Relaxed surfaces of LaMnCuP2 (I-4m2)

Miller indices refer to the conventional cell with roughly a = 3.9 Å, c = 11.2 Å. A slab's termination, or an adsorbate's site, needn't be the most stable one. Unless it was free, the lattice is the bulk crystal's, which may come from another functional.

A (001) slab with H added as an adsorbate (8 Cu, 1 H, 8 La, 8 Mn and 16 P atoms), relaxed in r2SCAN with the first 22 atoms held:
41
Lattice="5.4788 5.4762 0 -5.4788 5.4762 0 0 0 27.6075" pbc="T T F"
La -2.739 2.738 7.123
La 2.739 2.738 7.123
P 0 2.738 8.121
P -2.739 5.476 8.123
P 2.739 5.476 8.123
P 0 8.214 8.121
Mn -1.326 1.326 9.554
Cu 1.359 1.359 9.552
Cu -1.36 4.117 9.553
Cu 4.119 4.117 9.553
Mn -4.153 4.151 9.554
Mn 1.326 4.151 9.554
Mn -1.326 6.802 9.554
Cu 1.359 6.835 9.552
P -2.739 2.738 10.89
P 2.739 2.738 10.89
P 0 0 10.988
P 0 5.476 10.988
La 0 2.738 12.555
La -2.739 5.477 12.552
La 2.739 5.477 12.552
La 0 8.215 12.555
P -2.737 2.737 14.08
P 2.74 2.739 14.092
P 0 0 14.167
P 0 5.477 14.157
Cu -1.37 1.372 15.53
Cu -4.105 4.104 15.527
Mn -1.41 4.065 15.506
Cu 1.374 4.103 15.509
Mn -4.073 6.88 15.532
Cu -1.372 6.85 15.514
Mn 1.411 6.889 15.506
Mn -1.4 9.545 15.533
P -0.002 2.753 16.918
P -2.725 5.469 16.916
P 2.726 5.48 16.914
P 0.008 8.201 16.919
La 0 5.475 18.008
La -0.007 0.006 18.188
H 5.433 5.518 20.338

A (001) slab with O added as an adsorbate (8 Cu, 8 La, 8 Mn, 1 O and 16 P atoms), relaxed in r2SCAN with the first 22 atoms held:
41
Lattice="5.4788 5.4762 0 -5.4788 5.4762 0 0 0 27.6075" pbc="T T F"
La -2.739 2.738 7.123
La 2.739 2.738 7.123
P 0 2.738 8.121
P -2.739 5.476 8.123
P 2.739 5.476 8.123
P 0 8.214 8.121
Mn -1.326 1.326 9.554
Cu 1.359 1.359 9.552
Cu -1.36 4.117 9.553
Cu 4.119 4.117 9.553
Mn -4.153 4.151 9.554
Mn 1.326 4.151 9.554
Mn -1.326 6.802 9.554
Cu 1.359 6.835 9.552
P -2.739 2.738 10.89
P 2.739 2.738 10.89
P 0 0 10.988
P 0 5.476 10.988
La 0 2.738 12.555
La -2.739 5.477 12.552
La 2.739 5.477 12.552
La 0 8.215 12.555
P -2.622 8.204 14.077
P 2.621 8.223 14.077
P -0.038 5.588 14.154
P 0.037 10.838 14.155
Cu 1.49 4.211 15.278
Cu 3.987 6.74 15.279
Mn -1.559 4.208 15.358
Mn -3.921 6.742 15.358
Cu -1.301 6.839 15.744
Mn 1.355 6.924 15.67
Mn -1.356 9.503 15.67
Cu 1.3 9.588 15.748
P 0 2.737 16.22
P -2.739 5.476 17.016
P 2.739 5.475 16.956
P -0.001 8.213 17.115
La -0.058 0.825 18.264
La 0.057 4.648 18.264
O -0.003 2.737 19.291

A (001) slab (8 Cu, 8 La, 8 Mn and 16 P atoms), relaxed in r2SCAN with the first 22 atoms held:
40
Lattice="5.4788 5.4762 0 -5.4788 5.4762 0 0 0 27.6075" pbc="T T F"
La -2.739 2.738 7.123
La 2.739 2.738 7.123
P 0 2.738 8.121
P -2.739 5.476 8.123
P 2.739 5.476 8.123
P 0 8.214 8.121
Mn -1.326 1.326 9.554
Cu 1.359 1.359 9.552
Cu -1.36 4.117 9.553
Cu 4.119 4.117 9.553
Mn -4.153 4.151 9.554
Mn 1.326 4.151 9.554
Mn -1.326 6.802 9.554
Cu 1.359 6.835 9.552
P -2.739 2.738 10.89
P 2.739 2.738 10.89
P 0 0 10.988
P 0 5.476 10.988
La 0 2.738 12.555
La -2.739 5.477 12.552
La 2.739 5.477 12.552
La 0 8.215 12.555
P -2.742 2.741 14.12
P -2.738 8.211 14.12
P -0.002 5.478 14.219
P -0.001 10.95 14.219
Mn -1.416 4.066 15.554
Cu 1.382 4.096 15.553
Mn -4.065 6.886 15.554
Cu -1.379 6.854 15.563
Mn 1.411 6.89 15.555
Cu 4.096 6.856 15.554
Mn -1.413 9.538 15.556
Cu 1.377 9.574 15.564
P -0.001 2.738 16.98
P -2.74 5.476 16.993
P 2.739 5.475 16.983
P -0.001 8.214 16.991
La -0.001 0.002 17.986
La 0 5.475 17.986
